Relaxed point defects in Ca3MgSb2N6 (C2/m)

Each is one defect in a periodic cell, named by the atoms that it adds and removes. Nearby atoms may have rearranged, and its site needn't be the most stable one. Unless it was free, the lattice is the bulk crystal's, which may come from another functional.

One N vacancy (Ca18Mg6N35Sb12, charge -3), loosely relaxed in r2SCAN+rVV10:
71
Lattice="0 -9.7455 0 6.5661 -4.8728 5.4709 -3.7463 0 10.95" pbc="T T T"
N 0.917 -4.735 1.536
N 0.898 -1.615 1.59
Sb 1.855 -6.511 2.638
Sb 1.856 -3.257 2.719
Mg 1.942 -9.866 2.851
N 2.73 -4.916 3.846
N -0.078 -9.803 3.949
N 2.863 -8.118 3.925
N -0.016 -3.191 3.911
N 2.7 -11.524 4.027
N 0.031 -6.503 3.968
Ca 3.733 -9.759 5.441
Ca 0.932 -8.173 5.413
Ca -1.821 -6.452 5.426
Ca 3.709 -6.497 5.422
Ca 0.943 -4.864 5.431
Ca 0.901 -11.344 5.514
Ca 6.532 -11.258 5.523
Ca -1.864 -9.718 5.462
Ca 6.553 -8.097 5.493
Ca 6.523 -4.925 5.478
Ca 3.763 -3.325 5.473
N 4.535 -11.345 6.985
N 4.61 -8.07 7.043
N 1.813 -6.584 7.028
N 4.639 -5.027 6.993
N -0.832 -4.86 7.05
N 1.908 -9.734 7.058
N -0.931 -8.068 7.052
N 1.824 -3.191 7.06
N -0.985 -1.697 7.052
Sb 5.631 -12.993 8.12
Sb 2.812 -11.354 8.195
Mg 0.011 -9.737 8.22
Mg 5.602 -9.719 8.201
Sb -2.78 -8.108 8.215
Sb 2.8 -8.123 8.205
Sb 0.014 -6.491 8.193
Sb 5.594 -6.498 8.215
Mg -2.803 -4.87 8.223
Mg 2.815 -4.887 8.183
Sb 0.012 -3.246 8.232
Sb -2.797 -1.622 8.229
N 3.824 -12.926 9.325
N 0.997 -11.44 9.403
N -1.916 -9.735 9.401
N 3.643 -9.731 9.391
N 0.997 -8.034 9.393
N 3.784 -6.569 9.405
N -1.832 -6.541 9.372
N 0.872 -4.872 9.378
N -1.805 -3.146 9.396
Ca -0.873 -8.079 10.899
Ca 1.928 -6.439 10.948
Ca -0.921 -11.291 11.016
Ca 1.886 -9.779 11.029
Ca 4.689 -8.183 10.952
Ca -0.965 -4.899 10.953
Ca 1.863 -3.305 10.987
N 2.975 -11.481 12.404
N -0.064 -9.559 12.437
N -0.131 -3.318 12.422
N 2.819 -8.069 12.515
N 0.158 -6.521 12.46
N 2.932 -4.864 12.53
Mg 0.936 -4.9 13.647
Sb 0.976 -11.405 13.716
Sb 0.939 -8.107 13.664
N 1.896 -9.617 14.949
N 1.931 -6.525 14.859
N 2.052 -12.983 14.998

One N vacancy (Ca18Mg6N35Sb12, charge -1), loosely relaxed in r2SCAN+rVV10:
71
Lattice="0 -9.7455 0 6.5661 -4.8728 5.4709 -3.7463 0 10.95" pbc="T T T"
Ca -0.017 -6.418 0.079
N 0.967 -4.715 1.506
N 0.9 -1.613 1.559
Sb 1.865 -6.51 2.653
Sb 1.854 -3.243 2.715
Mg 1.93 -9.856 2.848
N 2.73 -4.898 3.831
N 2.868 -11.479 3.922
N -0.055 -9.81 3.938
N 2.874 -8.117 3.899
N 0.039 -3.166 3.904
N 0.009 -6.503 3.964
Ca 0.913 -8.165 5.418
Ca 3.689 -6.496 5.433
Ca 0.933 -4.88 5.442
Ca 0.94 -11.334 5.496
Ca -1.853 -9.731 5.454
Ca 3.736 -9.737 5.477
Ca 6.535 -8.139 5.462
Ca 6.476 -4.909 5.459
Ca -1.856 -3.304 5.476
Ca 3.741 -3.326 5.498
N 4.54 -11.347 6.986
N 4.625 -8.068 7.035
N 1.801 -6.591 7.037
N 4.631 -5.018 6.989
N 1.82 -3.19 7.044
N 1.903 -9.727 7.054
N -0.99 -8.041 7.06
N -0.858 -4.88 7.064
N -0.977 -1.692 7.056
Sb 5.626 -12.987 8.125
Sb 2.807 -11.35 8.191
Mg 0.004 -9.734 8.213
Mg 5.61 -9.718 8.205
Sb -2.8 -8.115 8.236
Sb 2.804 -8.117 8.205
Sb 0.004 -6.498 8.215
Sb 5.598 -6.491 8.197
Mg -2.801 -4.873 8.232
Mg 2.812 -4.891 8.183
Sb 0.007 -3.248 8.225
Sb -2.796 -1.627 8.223
N 3.817 -12.922 9.335
N 0.99 -11.438 9.398
N -1.952 -9.719 9.426
N 3.658 -9.729 9.386
N 0.986 -8.043 9.402
N -1.84 -6.565 9.425
N 3.797 -6.574 9.398
N 0.867 -4.869 9.379
N -1.819 -3.163 9.403
Ca 4.701 -11.319 10.921
Ca 1.945 -6.438 10.937
Ca 1.893 -3.305 10.942
Ca -0.941 -11.301 10.966
Ca 1.893 -9.753 10.971
Ca -0.844 -8.128 10.951
Ca -0.918 -4.874 10.981
N 2.777 -11.453 12.525
N 0.068 -9.739 12.53
N 2.82 -8.072 12.524
N 0.159 -6.544 12.453
N 2.933 -4.86 12.538
N -0.016 -3.165 12.516
Sb 0.958 -11.384 13.705
Sb 0.959 -8.102 13.667
Mg 0.953 -4.892 13.659
N 1.94 -12.907 14.899
N 1.82 -9.758 14.861
N 1.928 -6.552 14.862

One N vacancy (Ca18Mg6N35Sb12, charge -2, atomic moments summing to 0.5 μB), loosely relaxed in r2SCAN+rVV10:
71
Lattice="0 -9.7455 0 6.5661 -4.8728 5.4709 -3.7463 0 10.95" pbc="T T T"
Ca 0.014 -6.474 0.106
N 0.959 -4.702 1.503
N 0.894 -1.632 1.563
Sb 1.829 -6.511 2.68
Sb 1.848 -3.242 2.71
Mg 1.921 -9.836 2.816
N 2.735 -4.885 3.84
N 2.857 -11.475 3.915
N 2.88 -8.133 3.923
N 0.035 -3.162 3.907
N -0.049 -9.815 3.951
N -0.022 -6.457 4.045
Ca 0.916 -8.156 5.419
Ca 3.703 -6.49 5.429
Ca 0.953 -11.331 5.488
Ca -1.852 -9.731 5.451
Ca 3.746 -9.745 5.471
Ca 6.53 -8.152 5.459
Ca 0.943 -4.866 5.453
Ca 6.513 -4.896 5.465
Ca -1.853 -3.307 5.467
Ca 3.754 -3.325 5.498
N 4.528 -11.338 6.986
N 1.904 -9.728 7.049
N 4.623 -8.066 7.04
N 1.807 -6.581 7.039
N 4.638 -5.011 6.992
N -0.965 -1.704 7.037
N -0.986 -8.05 7.054
N -0.856 -4.87 7.064
N 1.825 -3.185 7.051
Sb 5.641 -12.958 8.15
Sb 2.808 -11.347 8.192
Mg 0.004 -9.739 8.202
Mg 5.61 -9.716 8.218
Sb -2.797 -8.119 8.239
Sb 2.802 -8.117 8.2
Sb 0.004 -6.497 8.209
Sb 5.603 -6.482 8.198
Mg -2.8 -4.877 8.233
Mg 2.819 -4.885 8.184
Sb 0.007 -3.249 8.222
Sb -2.794 -1.632 8.208
N 3.806 -12.917 9.346
N 0.983 -11.434 9.397
N -1.95 -9.746 9.383
N 3.651 -9.726 9.386
N 0.986 -8.044 9.393
N -1.825 -6.561 9.404
N 3.797 -6.572 9.398
N 0.872 -4.868 9.381
N -1.817 -3.168 9.4
Ca 4.689 -11.314 10.939
Ca -0.872 -8.142 10.948
Ca 1.938 -6.445 10.935
Ca 1.885 -3.303 10.943
Ca -0.957 -11.293 10.97
Ca 1.889 -9.753 10.97
Ca -0.926 -4.885 10.986
N 0.156 -6.548 12.449
N 2.784 -11.455 12.515
N 0.074 -9.746 12.532
N 2.824 -8.081 12.513
N 2.924 -4.856 12.523
N -0.027 -3.168 12.504
Sb 0.959 -11.386 13.703
Sb 0.953 -8.106 13.668
Mg 0.947 -4.895 13.653
N 1.932 -12.908 14.879
N 1.834 -9.771 14.866
N 1.931 -6.553 14.854

One Sb vacancy (Ca18Mg6N36Sb11, charge -5), loosely relaxed in r2SCAN+rVV10:
71
Lattice="0 -9.7455 0 6.5661 -4.8728 5.4709 -3.7463 0 10.95" pbc="T T T"
Ca 0.001 -9.651 0.176
N 1.13 -8.031 1.419
N 0.997 -4.856 1.545
N 0.92 -1.7 1.542
Mg 1.793 -9.697 2.727
Sb 1.756 -6.563 2.734
Mg -0.936 -4.934 2.736
Sb -0.935 -1.507 2.739
Sb 1.87 -3.258 2.764
N 2.89 -11.468 3.91
N 2.851 -8.074 3.871
N 2.793 -4.844 3.875
N 0.052 -3.194 3.903
N 0.03 -9.925 4.01
N 0.161 -6.384 4.023
Ca 0.854 -8.187 5.309
Ca -1.784 -6.492 5.304
Ca 3.709 -6.478 5.432
Ca -1.828 -3.289 5.438
Ca 0.986 -11.35 5.508
Ca 3.69 -9.719 5.459
Ca 6.518 -8.165 5.508
Ca 1.004 -4.846 5.485
Ca 3.838 -13.063 5.633
Ca 6.478 -11.373 5.643
N 4.534 -11.264 6.92
N 4.666 -5.061 6.934
N -0.993 -8.051 7.03
N 4.639 -8.075 7.039
N 1.805 -6.601 7.034
N -0.853 -4.866 7.044
N -0.989 -1.709 7.048
N 1.9 -9.724 7.068
N 1.842 -3.204 7.073
Sb 2.939 -11.433 8.208
Mg 0.016 -9.756 8.183
Sb -2.809 -8.108 8.21
Sb 2.825 -8.132 8.177
Sb 0.004 -6.502 8.182
Mg -2.809 -4.887 8.212
Mg 2.901 -4.826 8.216
Sb 0.012 -3.233 8.236
Sb -2.809 -1.621 8.212
N 0.905 -11.412 9.405
N -1.968 -9.739 9.378
N 3.696 -9.722 9.4
N 1.005 -8.043 9.384
N -1.821 -6.562 9.364
N 3.775 -6.565 9.401
N 0.828 -4.887 9.387
N -1.848 -3.184 9.402
N 3.567 -12.899 9.521
Ca 4.695 -14.517 10.765
Ca 1.905 -9.787 10.917
Ca -0.874 -8.161 10.916
Ca 1.916 -6.433 10.932
Ca -0.965 -11.307 10.961
Ca -0.96 -4.918 10.976
Ca 1.821 -3.286 10.974
N 2.769 -11.443 12.528
N 0.119 -9.77 12.506
N 2.794 -8.065 12.491
N 0.041 -6.548 12.491
N 2.916 -4.873 12.515
N -0.056 -3.18 12.508
Sb 0.945 -11.373 13.713
Sb 0.935 -8.109 13.657
Mg 0.932 -4.884 13.709
N 1.802 -9.729 14.848
N 1.937 -6.574 14.847
N 1.941 -12.916 14.861

One interstitial N atom (Ca18Mg6N37Sb12, charge +1), loosely relaxed in r2SCAN+rVV10:
73
Lattice="0 -9.7455 0 6.5661 -4.8728 5.4709 -3.7463 0 10.95" pbc="T T T"
Ca 0.034 -9.745 0.028
Ca 0.051 -6.447 0.043
Ca 0.012 -3.283 0.056
N 0.876 -8.057 1.607
N 0.973 -4.85 1.62
N 0.935 -1.689 1.571
Mg 1.907 -9.732 2.741
Sb 1.893 -3.259 2.736
Sb -0.899 -1.632 2.742
Sb 1.705 -6.521 2.877
N 2.897 -11.444 3.912
N -0.053 -9.736 3.901
N 2.885 -8.043 3.904
N 2.765 -4.894 3.883
N 0.078 -3.169 3.925
N -0.012 -6.571 3.989
Ca 0.974 -11.308 5.46
Ca 3.777 -9.77 5.502
Ca -1.818 -9.725 5.496
Ca 0.955 -8.187 5.51
Ca -1.876 -6.44 5.495
Ca 3.781 -6.447 5.463
Ca 0.969 -4.85 5.505
Ca -1.821 -3.31 5.479
Ca 3.771 -3.302 5.482
N 4.668 -8.058 7.026
N -0.951 -8.046 7.043
N 1.866 -6.571 7.035
N 4.776 -4.889 7.042
N 1.862 -3.169 7.032
N -0.937 -1.685 7.027
N 4.664 -11.456 7.056
N 1.977 -9.749 7.055
N -0.828 -4.872 7.06
Sb 5.597 -13.029 8.211
Sb 2.834 -11.371 8.223
Mg 0.038 -9.752 8.208
Mg 5.614 -9.725 8.22
Sb -2.773 -8.107 8.216
Sb 2.851 -8.123 8.191
Sb 0.037 -6.492 8.208
Mg -2.763 -4.887 8.194
Mg 2.846 -4.86 8.184
Sb 0.039 -3.216 8.193
Sb -2.779 -1.629 8.202
N 3.803 -12.929 9.396
N 1.009 -11.428 9.394
N -1.92 -9.736 9.374
N 3.697 -9.734 9.372
N 1.015 -8.034 9.391
N -1.801 -6.556 9.381
N 3.883 -6.565 9.358
N 0.896 -4.862 9.367
N -1.819 -3.113 9.373
Ca 2.082 -6.413 10.787
Ca -0.996 -4.726 10.793
Ca -0.915 -8.218 10.864
Ca -0.896 -11.297 10.967
Ca 1.911 -9.722 10.961
Ca 1.89 -3.305 10.951
N -0.626 -6.355 12.321
N 2.784 -11.45 12.526
N 2.854 -8.098 12.535
N 0.559 -6.713 12.477
N 2.924 -4.869 12.532
N -0.013 -3.209 12.516
N 0.126 -9.731 12.553
Sb 0.963 -11.413 13.695
Sb 1.073 -8.239 13.812
Mg 1.049 -4.77 13.758
N 1.961 -12.915 14.885
N 1.863 -9.79 14.907
N 1.967 -6.561 14.871

One interstitial N atom (Ca18Mg6N37Sb12, charge +3), loosely relaxed in r2SCAN+rVV10:
73
Lattice="0 -9.7455 0 6.5661 -4.8728 5.4709 -3.7463 0 10.95" pbc="T T T"
Ca 0.095 -9.744 0.098
Ca -0.016 -6.482 0.073
Ca -0.015 -3.264 0.074
N 0.967 -8.032 1.573
N 0.959 -4.877 1.58
N 0.969 -1.723 1.571
Mg 1.928 -9.745 2.71
Sb 1.785 -6.441 2.778
Sb 1.787 -3.302 2.776
N 2.945 -11.494 3.792
N 2.945 -7.983 3.785
N -0.037 -9.742 3.876
N 0.034 -6.573 3.928
N 2.75 -4.869 3.902
N 0.036 -3.164 3.928
Ca 0.944 -11.305 5.471
Ca -1.847 -9.745 5.459
Ca 3.77 -9.748 5.53
Ca 0.943 -8.186 5.47
Ca 3.739 -6.444 5.517
Ca 0.925 -4.873 5.498
Ca 3.736 -3.304 5.513
N 4.654 -11.45 7.038
N 1.964 -9.749 7.043
N -0.955 -8.059 7.011
N 4.655 -8.049 7.037
N 1.848 -6.583 7.006
N -0.901 -4.877 7.015
N 4.796 -4.875 7.033
N 1.847 -3.17 7.004
N -0.957 -1.694 7.012
Sb 0.025 -6.513 8.148
Sb 0.026 -3.234 8.148
Sb 5.621 -13.002 8.219
Sb 2.821 -11.379 8.212
Mg 0.027 -9.745 8.201
Mg 5.583 -9.747 8.219
Sb -2.75 -8.148 8.207
Sb 2.822 -8.114 8.211
Sb 5.621 -6.488 8.22
Mg 2.821 -4.872 8.19
Sb -2.749 -1.598 8.208
N -1.87 -6.627 9.322
N 0.829 -4.87 9.275
N -1.865 -3.112 9.325
N 3.796 -12.936 9.373
N 0.99 -11.466 9.38
N -1.894 -9.742 9.42
N 3.682 -9.742 9.365
N 0.99 -8.016 9.38
N 3.797 -6.549 9.373
Ca -1.246 -4.874 10.503
Ca -0.881 -11.343 10.935
Ca 4.68 -11.328 10.923
Ca 1.871 -9.745 10.886
Ca 4.678 -8.163 10.924
Ca -0.884 -8.144 10.933
Ca 1.883 -6.367 10.912
Ca 1.878 -3.372 10.914
N 0.34 -4.87 12.089
N -0.152 -6.092 12.397
N -0.159 -3.647 12.396
N 2.733 -11.477 12.502
N 0.139 -9.748 12.548
N 2.733 -8.018 12.506
N 2.981 -4.876 12.584
Mg 3.753 -9.75 13.566
Sb 1.076 -11.293 13.784
Sb 1.079 -8.198 13.785
Mg 1.148 -4.874 14.027
N 1.942 -12.908 14.869
N 1.878 -9.744 14.915
N 1.943 -6.584 14.873

One interstitial N atom (Ca18Mg6N37Sb12, charge -1), loosely relaxed in r2SCAN+rVV10:
73
Lattice="0 -9.7455 0 6.5661 -4.8728 5.4709 -3.7463 0 10.95" pbc="T T T"
Ca -0.001 -3.297 0.038
N 0.838 -8.101 1.598
N 0.902 -4.839 1.604
N 0.918 -1.703 1.569
Mg 1.896 -9.766 2.734
Sb 1.875 -3.291 2.734
Sb -0.915 -1.647 2.728
Sb 1.746 -6.505 2.801
N 2.871 -11.478 3.919
N -0.068 -9.766 3.904
N 2.873 -8.079 3.895
N 2.72 -4.877 3.945
N 0.05 -3.18 3.919
N -0.005 -6.588 3.954
Ca 3.773 -6.463 5.421
Ca 0.967 -11.335 5.456
Ca -1.835 -9.751 5.488
Ca 3.773 -9.795 5.465
Ca 0.957 -8.199 5.47
Ca 0.95 -4.877 5.489
Ca -1.832 -3.324 5.469
Ca 3.78 -3.33 5.451
N 4.649 -11.477 7.042
N 1.975 -9.772 7.024
N -0.953 -8.067 7.005
N 4.647 -8.075 7.008
N 1.857 -6.585 7.009
N -0.834 -4.896 7.041
N 4.763 -4.909 7.032
N 1.853 -3.19 7.029
N -0.938 -1.701 7.017
Sb 5.607 -13.043 8.198
Sb 2.825 -11.386 8.208
Mg 0.018 -9.753 8.207
Mg 5.605 -9.744 8.2
Sb -2.788 -8.143 8.203
Sb 2.838 -8.139 8.167
Sb 0.021 -6.519 8.188
Mg -2.767 -4.916 8.176
Mg 2.834 -4.884 8.17
Sb 0.023 -3.241 8.189
Sb -2.803 -1.661 8.192
N 1.017 -8.06 9.318
N -1.814 -6.584 9.335
N 3.862 -6.587 9.342
N 0.886 -4.879 9.349
N 3.795 -12.948 9.382
N 1.004 -11.443 9.378
N 3.681 -9.753 9.361
N -1.92 -9.739 9.358
N -1.811 -3.132 9.37
Ca 2.04 -6.445 10.799
Ca -1.009 -4.761 10.804
Ca -0.916 -11.285 10.946
Ca 4.679 -11.332 10.945
Ca -3.726 -9.751 10.926
Ca 1.877 -3.319 10.946
Ca 1.882 -9.692 10.969
Ca -0.882 -8.094 10.998
Ca -3.679 -6.467 10.975
N 0.601 -6.949 12.346
N -0.59 -6.215 12.37
N 2.784 -11.479 12.496
N 2.928 -8.149 12.525
N 2.919 -4.889 12.51
N -0.033 -3.216 12.504
N 0.12 -9.845 12.567
Mg 0.909 -4.978 13.58
Sb 0.951 -11.456 13.672
Sb 1.057 -8.269 13.746
N 1.944 -12.948 14.854
N 1.866 -9.816 14.891
N 1.965 -6.6 14.886

One interstitial N atom (Ca18Mg6N37Sb12, charge -3), loosely relaxed in r2SCAN+rVV10:
73
Lattice="0 -9.7455 0 6.5661 -4.8728 5.4709 -3.7463 0 10.95" pbc="T T T"
Ca 0.004 -6.421 0.009
N 0.829 -8.043 1.599
N 0.912 -4.823 1.589
N 0.869 -1.695 1.567
Mg 1.862 -9.776 2.77
Sb 1.808 -6.461 2.795
Sb 1.86 -3.258 2.761
N -0.087 -9.743 3.907
N 2.82 -8.068 3.917
N -0.004 -6.552 3.944
N 0.022 -3.159 3.908
N 2.817 -11.502 4.013
N 2.682 -4.81 4.003
Ca 3.76 -9.738 5.397
Ca 3.76 -6.446 5.402
Ca 0.949 -11.323 5.479
Ca 0.942 -8.17 5.474
Ca 0.923 -4.85 5.493
Ca -1.851 -3.288 5.478
Ca 3.748 -3.314 5.504
Ca -1.865 -0.008 5.49
N 1.883 -6.512 6.925
N 4.651 -11.446 7.037
N 1.993 -9.772 6.983
N -1.004 -8.045 6.973
N 4.647 -8.048 6.989
N 4.772 -4.881 7.037
N 1.849 -3.183 7.05
N -0.872 -1.647 7.048
N -0.842 -4.884 7.053
Sb 2.828 -8.102 8.132
Sb 5.613 -12.999 8.211
Sb 2.821 -11.359 8.193
Mg 0.035 -9.731 8.191
Mg 5.604 -9.717 8.185
Sb -2.799 -8.112 8.2
Sb 0.029 -6.489 8.17
Sb 5.629 -6.503 8.192
Mg 2.82 -4.875 8.18
Mg -2.766 -4.847 8.234
Sb 0.018 -3.231 8.236
Sb -2.75 -1.628 8.232
N 1.012 -8.032 9.104
N 3.684 -9.724 9.331
N 3.833 -6.562 9.329
N 3.792 -12.92 9.386
N 1.011 -11.448 9.382
N -1.923 -9.739 9.373
N -1.816 -6.561 9.351
N 0.882 -4.868 9.355
N -1.733 -3.169 9.491
Ca 4.668 -11.303 10.941
Ca 1.994 -6.433 10.893
Ca -0.913 -11.313 10.995
Ca 1.904 -9.848 10.979
Ca -1.028 -8.137 10.996
Ca -0.929 -4.894 10.986
Ca 1.86 -3.33 10.973
N 0.972 -8.09 11.53
N 2.776 -11.487 12.535
N 2.914 -4.862 12.542
N 3.188 -8.035 12.62
N -0.037 -3.242 12.557
N -0.07 -10.03 12.683
N -0.284 -6.34 12.672
Sb 0.915 -8.119 13.505
Sb 0.922 -11.415 13.728
Mg 0.899 -4.893 13.693
N 1.84 -9.742 14.835
N 1.918 -6.549 14.83
N 1.932 -12.929 14.902
Ca 2.823 -8.158 16.366
Ca 2.819 -4.872 16.404

One interstitial N atom (Ca18Mg6N37Sb12, charge +2, atomic moments summing to 0.7 μB), loosely relaxed in r2SCAN+rVV10:
73
Lattice="0 -9.7455 0 6.5661 -4.8728 5.4709 -3.7463 0 10.95" pbc="T T T"
Ca 0.09 -9.745 0.086
Ca -0.009 -6.473 0.062
Ca -0.008 -3.273 0.062
N 0.951 -8.037 1.572
N 0.93 -4.877 1.588
N 0.952 -1.717 1.572
Mg 1.919 -9.744 2.715
Sb -0.938 -8.127 2.744
Sb -0.938 -1.618 2.746
Sb 1.802 -6.439 2.759
Sb 1.803 -3.305 2.758
N 2.929 -11.477 3.815
N 2.928 -8 3.809
N -0.041 -9.742 3.882
N 0.035 -6.574 3.926
N 2.745 -4.868 3.912
N 0.037 -3.163 3.926
Ca 0.953 -11.309 5.463
Ca -1.846 -9.744 5.455
Ca 3.772 -9.747 5.517
Ca 0.95 -8.182 5.463
Ca 3.744 -6.441 5.502
Ca 0.925 -4.873 5.487
Ca 3.741 -3.306 5.499
N 4.651 -11.453 7.038
N 1.965 -9.748 7.043
N -0.945 -8.055 7.011
N 4.652 -8.045 7.036
N 1.851 -6.583 7.004
N -0.898 -4.877 7.011
N 4.793 -4.876 7.035
N 1.85 -3.169 7.003
N -0.946 -1.696 7.011
Sb 0.027 -6.507 8.149
Sb 0.027 -3.238 8.15
Sb 2.822 -11.379 8.212
Mg 0.03 -9.746 8.205
Mg 5.59 -9.746 8.214
Sb -2.743 -8.144 8.21
Sb 2.823 -8.112 8.211
Mg 2.82 -4.872 8.191
Sb -2.741 -1.601 8.212
N -1.864 -6.616 9.32
N 0.845 -4.87 9.263
N -1.86 -3.122 9.321
N 3.794 -12.935 9.373
N 0.995 -11.468 9.382
N -1.884 -9.743 9.423
N 3.682 -9.742 9.367
N 0.995 -8.015 9.381
N 3.796 -6.549 9.374
Ca -1.193 -4.873 10.557
Ca -0.886 -11.359 10.948
Ca 4.68 -11.33 10.924
Ca 1.871 -9.745 10.895
Ca 4.678 -8.161 10.926
Ca -0.887 -8.132 10.945
Ca 1.862 -6.359 10.936
Ca 1.857 -3.384 10.939
N 0.343 -4.872 12.137
N -0.194 -6.162 12.389
N -0.203 -3.581 12.381
N 2.741 -11.478 12.498
N 0.127 -9.748 12.541
N 2.74 -8.018 12.501
N 3.016 -4.876 12.583
Mg 3.751 -9.748 13.586
Sb 1.056 -11.316 13.77
Sb 1.058 -8.174 13.769
Mg 1.167 -4.874 13.984
N 1.951 -12.913 14.874
N 1.864 -9.743 14.896
N 1.952 -6.578 14.879

One interstitial N atom (Ca18Mg6N37Sb12, charge +4, atomic moments summing to 0.7 μB), loosely relaxed in r2SCAN+rVV10:
73
Lattice="0 -9.7455 0 6.5661 -4.8728 5.4709 -3.7463 0 10.95" pbc="T T T"
Ca 0.096 -9.745 0.093
Ca -0.015 -6.488 0.067
Ca -0.016 -3.259 0.07
N 0.97 -8.028 1.574
N 0.987 -4.878 1.588
N 0.971 -1.729 1.572
Mg 1.926 -9.745 2.706
Sb 1.752 -6.462 2.8
Sb 1.754 -3.283 2.797
N 2.944 -11.503 3.789
N 2.945 -7.975 3.782
N -0.036 -9.742 3.87
N 0.027 -6.569 3.935
N 2.746 -4.869 3.871
N 0.028 -3.168 3.935
Ca 0.942 -11.303 5.479
Ca -1.836 -9.745 5.462
Ca 3.768 -9.747 5.53
Ca 0.938 -8.188 5.479
Ca 3.743 -6.441 5.511
Ca 0.927 -4.874 5.512
Ca 3.739 -3.307 5.509
N 4.654 -11.45 7.036
N 1.964 -9.749 7.042
N -0.965 -8.061 7.009
N 4.654 -8.049 7.036
N 1.844 -6.579 7.014
N -0.89 -4.876 7.043
N 4.797 -4.876 7.029
N 1.842 -3.176 7.015
N -0.965 -1.692 7.01
Sb 5.611 -13.006 8.217
Sb 2.816 -11.376 8.211
Mg 0.023 -9.745 8.201
Mg 5.565 -9.746 8.222
Sb -2.753 -8.144 8.205
Sb 2.816 -8.114 8.209
Sb 0.023 -6.526 8.159
Sb 5.612 -6.484 8.22
Mg 2.821 -4.872 8.189
Sb 0.022 -3.22 8.158
Sb -2.751 -1.602 8.208
N -1.874 -6.632 9.327
N 0.826 -4.87 9.313
N -1.871 -3.106 9.329
N 3.806 -12.931 9.371
N 0.984 -11.456 9.383
N -1.911 -9.741 9.406
N 3.676 -9.741 9.361
N 0.984 -8.024 9.385
N 3.808 -6.552 9.371
Ca -1.267 -4.874 10.506
Ca -0.879 -11.338 10.935
Ca 4.687 -11.32 10.93
Ca 1.868 -9.744 10.893
Ca -0.883 -8.15 10.936
Ca 4.685 -8.172 10.93
Ca 1.934 -6.395 10.875
Ca 1.929 -3.347 10.875
N 0.328 -4.866 12.111
N -0.107 -6.064 12.353
N -0.116 -3.669 12.353
N 2.729 -11.477 12.503
N 2.728 -8.021 12.506
N 0.14 -9.75 12.561
N 2.952 -4.877 12.569
Mg 3.756 -9.75 13.567
Sb 1.079 -11.294 13.789
Sb 1.081 -8.199 13.788
Mg 1.164 -4.875 14.03
N 1.94 -12.909 14.865
N 1.875 -9.743 14.915
N 1.943 -6.582 14.868

One interstitial N atom (Ca18Mg6N37Sb12, charge -2, atomic moments summing to 0.8 μB), loosely relaxed in r2SCAN+rVV10:
73
Lattice="0 -9.7455 0 6.5661 -4.8728 5.4709 -3.7463 0 10.95" pbc="T T T"
N 0.85 -1.699 1.532
N 0.836 -8.042 1.569
N 0.941 -4.844 1.551
Mg 1.797 -9.769 2.719
Sb 1.763 -6.449 2.73
Sb 1.857 -3.236 2.716
N 2.832 -11.455 3.932
N -0.106 -9.75 3.889
N -0.02 -6.54 3.916
N 2.674 -4.843 3.912
N 0.07 -3.163 3.865
N 2.7 -8.064 3.995
Ca -1.733 -3.298 5.367
Ca 3.756 -3.311 5.441
Ca 0.968 -11.312 5.456
Ca 3.742 -9.766 5.487
Ca 0.883 -8.173 5.482
Ca 3.686 -6.431 5.504
Ca 0.938 -4.873 5.482
Ca -1.877 -0.014 5.496
N 4.634 -11.455 7.015
N 1.947 -9.744 7.023
N 4.63 -8.058 7.012
N -1.001 -8.039 7.01
N 1.823 -6.571 7.016
N 4.751 -4.869 7.024
N 1.862 -3.197 7.026
N -0.837 -1.681 7.01
N -0.814 -4.901 7.051
Sb 5.601 -12.999 8.192
Sb 2.808 -11.373 8.192
Mg 0.016 -9.739 8.197
Mg 5.605 -9.737 8.161
Sb 2.809 -8.124 8.183
Sb 0.008 -6.504 8.209
Sb 5.619 -6.495 8.165
Mg -2.759 -4.87 8.187
Mg 2.817 -4.868 8.205
Sb 0.029 -3.261 8.213
Sb -2.719 -1.626 8.186
N 3.681 -9.748 9.323
N 0.997 -8.038 9.318
N 3.823 -6.564 9.329
N 3.791 -12.911 9.377
N 0.99 -11.446 9.367
N -1.894 -9.646 9.405
N -1.821 -6.562 9.386
N 0.9 -4.883 9.369
N -1.735 -3.26 9.432
Ca -0.961 -11.324 10.932
Ca 1.87 -9.794 10.909
Ca -3.732 -6.445 10.916
Ca 1.977 -6.426 10.905
Ca 4.651 -11.288 10.958
Ca -0.818 -8.168 11.005
Ca -0.921 -4.901 10.968
Ca 1.848 -3.29 10.953
N 1.836 -8.098 12.263
N 3.215 -8.135 12.307
N 2.753 -11.414 12.52
N 2.856 -4.78 12.476
N -0.063 -3.196 12.514
N -0.125 -9.86 12.562
N -0.233 -6.521 12.599
Sb 3.744 -12.974 13.681
Sb 0.893 -11.341 13.668
Mg 0.909 -4.899 13.683
Sb 0.706 -8.083 13.836
N 1.905 -12.904 14.852
N 1.773 -9.735 14.856
N 1.739 -6.563 14.947
Ca 2.815 -8.159 16.342
Ca 2.809 -4.874 16.363
